Relaxed structures: Fm-3m Cu(110) on F-43m AlSb(110)

3 cells of Cu(110) on 1 of AlSb(110), with [1-1-2] along [1-10]; the film is strained by −0.3% and −0.3% in the plane and +0.4% along its normal. The learned potential PET-MAD placed the film on the substrate, for up to three pairs of terminations. DFT then relaxed up to 6 Å on each side of the interface, with the rest of the substrate held and the rest of the film rigid, and the same atoms of each slab alone.

The strained slab of Fm-3m Cu(110) alone (Cu30), relaxed in r2SCAN+rVV10:
30
Lattice="4.3594 0 0 0 6.1652 0 0 0 25.6" pbc="T T F"
Cu 4.056 1.627 7.221
Cu 1.15 3.682 7.221
Cu 2.603 5.737 7.221
Cu 1.877 1.627 8.358
Cu 3.33 3.682 8.358
Cu 0.424 5.737 8.358
Cu 4.057 1.628 9.671
Cu 1.151 3.683 9.671
Cu 2.604 5.738 9.671
Cu 1.878 1.628 10.912
Cu 3.33 3.683 10.912
Cu 0.425 5.738 10.912
Cu 4.058 1.629 12.169
Cu 1.151 3.684 12.169
Cu 2.605 5.739 12.169
Cu 1.878 1.629 13.425
Cu 3.332 3.684 13.425
Cu 0.425 5.739 13.425
Cu 4.058 1.629 14.666
Cu 1.151 3.684 14.666
Cu 2.604 5.739 14.666
Cu 1.881 1.633 15.906
Cu 3.334 3.688 15.906
Cu 0.428 5.743 15.906
Cu 4.058 1.63 17.2
Cu 1.152 3.685 17.2
Cu 2.605 5.74 17.2
Cu 1.877 1.629 18.342
Cu 3.33 3.684 18.342
Cu 0.424 5.739 18.342
